Relaxed point defects in AlInAs2 (I-42d)

Each is one defect in a periodic cell, named by the atoms that it adds and removes. Nearby atoms may have rearranged, and its site needn't be the most stable one. Unless it was free, the lattice is the bulk crystal's, which may come from another functional.

Ge in place of one Al atom (Al11As24GeIn12, charge -1), loosely relaxed in r2SCAN:
48
Lattice="2.9447 -8.8342 -5.8667 2.9447 8.8342 -5.8667 8.8342 -2.9447 5.8667" pbc="T T T"
Al 5.807 -2.923 -8.83
In 8.825 -0.033 -8.776
Al 5.851 2.933 -8.778
As 4.402 -4.266 -7.314
As 7.354 -1.665 -7.333
As 4.4 1.593 -7.322
Al 8.844 -2.946 -5.862
In 5.912 -0.014 -5.874
Al 8.816 2.928 -5.863
In 5.899 -5.868 -5.805
In 11.747 -0.009 -5.82
In 5.87 5.837 -5.801
As 13.542 -4.317 -4.488
As 7.522 -4.382 -4.362
As 4.269 -1.469 -4.412
As 10.15 -1.507 -4.354
As 7.513 1.459 -4.381
As 4.232 4.371 -4.356
As 4.256 -7.373 -4.337
In 11.848 -3.048 -2.978
Al 8.818 -5.889 -2.919
In 5.86 -2.939 -2.913
Al 2.937 -0.025 -2.932
Al 8.823 -0.023 -2.911
In 5.882 2.923 -2.892
In 11.731 2.906 -2.928
Al 8.809 5.874 -2.945
As 10.225 -10.396 -1.515
As 7.348 -7.217 -1.451
As 4.395 -4.586 -1.451
As 10.304 -4.585 -1.462
As 1.509 -1.425 -1.495
As 7.368 4.559 -1.454
As 7.346 -1.332 -1.441
As 4.406 1.301 -1.441
As 10.273 1.305 -1.434
Ge 0.815 0.878 -0.875
Al 11.769 -5.899 0.002
In 8.845 -2.959 -0.001
Al 5.885 0.007 0.001
Al 11.768 -0.03 -0.005
In 8.913 3.026 0.08
As 7.178 1.541 1.42
As 10.448 -7.366 1.477
As 7.196 -4.428 1.462
As 4.565 -1.47 1.464
As 10.434 -1.476 1.473
In 8.774 0.07 2.886

Ge in place of one Al atom (Al11As24GeIn12, charge -3), loosely relaxed in r2SCAN:
48
Lattice="2.9447 -8.8342 -5.8667 2.9447 8.8342 -5.8667 8.8342 -2.9447 5.8667" pbc="T T T"
Al 5.78 2.947 -8.897
Al 5.834 -2.906 -8.8
As 4.423 -4.257 -7.291
As 7.387 -1.611 -7.335
As 4.416 1.632 -7.305
In 11.274 -0.516 -6.407
In 5.911 -0.005 -5.869
In 5.916 -5.873 -5.8
Al 8.859 -2.881 -5.824
Al 2.943 2.948 -5.846
In 5.909 5.861 -5.845
As 4.262 -7.405 -4.387
As 7.511 -4.345 -4.381
As 13.558 -4.282 -4.435
As 4.247 -1.463 -4.415
As 7.547 1.471 -4.395
As 4.276 4.402 -4.34
As 10.114 -1.512 -4.225
In 11.705 2.801 -3.094
In 5.932 -8.785 -2.905
Al 8.814 -5.821 -2.912
In 11.848 -3.03 -2.912
In 5.843 -2.929 -2.905
Al 2.948 -0.007 -2.887
Al 8.809 -0.005 -2.854
In 5.966 2.956 -2.871
Al 8.813 6.075 -2.766
As 1.509 -1.565 -1.612
As 7.311 -7.051 -1.453
As 4.348 -4.605 -1.51
As 4.465 1.344 -1.453
As 10.31 -4.575 -1.411
As 7.331 -1.324 -1.414
As 10.263 1.333 -1.403
As 7.384 4.614 -1.395
As 10.523 -10.573 -1.347
Ge 1.135 0.75 -0.95
Al 5.844 -5.815 0.004
Al 5.898 0.04 0.013
Al 11.714 -5.977 0.061
In 8.821 -2.961 0.06
In 8.921 3.053 0.128
As 10.275 -7.573 1.259
As 7.098 -4.345 1.531
As 10.451 -1.451 1.498
As 4.574 -1.436 1.458
As 7.188 1.544 1.48
In 8.752 0.033 2.983

Ge in place of one Al atom (Al11As24GeIn12, charge -2, atomic moments summing to 0.4 μB), loosely relaxed in r2SCAN:
48
Lattice="2.9447 -8.8342 -5.8667 2.9447 8.8342 -5.8667 8.8342 -2.9447 5.8667" pbc="T T T"
Al 5.82 -2.936 -8.83
In 8.845 -0.015 -8.779
Al 5.823 2.923 -8.795
As 4.395 -4.264 -7.311
As 7.367 -1.657 -7.34
As 4.392 1.597 -7.305
Al 8.853 -2.934 -5.864
In 5.917 -0.019 -5.876
In 11.703 -0.039 -5.893
In 5.887 -5.889 -5.82
In 5.881 5.836 -5.832
As 13.551 -4.324 -4.48
As 7.512 -4.378 -4.386
As 4.256 -1.459 -4.407
As 7.548 1.453 -4.408
As 4.254 -7.378 -4.333
As 10.149 -1.511 -4.336
As 4.263 4.363 -4.348
In 11.854 -3.049 -2.97
Al 8.816 -5.871 -2.934
In 5.851 -2.945 -2.921
Al 2.929 -0.02 -2.901
Al 8.825 -0.031 -2.904
In 5.937 2.906 -2.884
In 11.699 2.907 -2.945
Al 8.791 5.947 -2.916
As 7.338 -7.166 -1.464
As 4.383 -4.604 -1.476
As 10.304 -4.584 -1.457
As 1.5 -1.448 -1.508
As 4.422 1.314 -1.451
As 7.38 4.583 -1.451
As 10.267 -10.461 -1.431
As 7.339 -1.333 -1.447
As 10.269 1.292 -1.423
Ge 0.947 0.855 -0.896
Al 5.865 -5.879 -0.014
Al 11.756 -5.909 0.016
In 8.838 -2.956 0.013
Al 5.89 0.02 -0.012
Al 11.765 -0.027 0.023
In 8.912 3.028 0.08
As 4.558 -1.455 1.44
As 7.181 1.538 1.429
As 10.408 -7.391 1.458
As 7.151 -4.396 1.474
As 10.423 -1.468 1.5
In 8.726 0.044 2.94
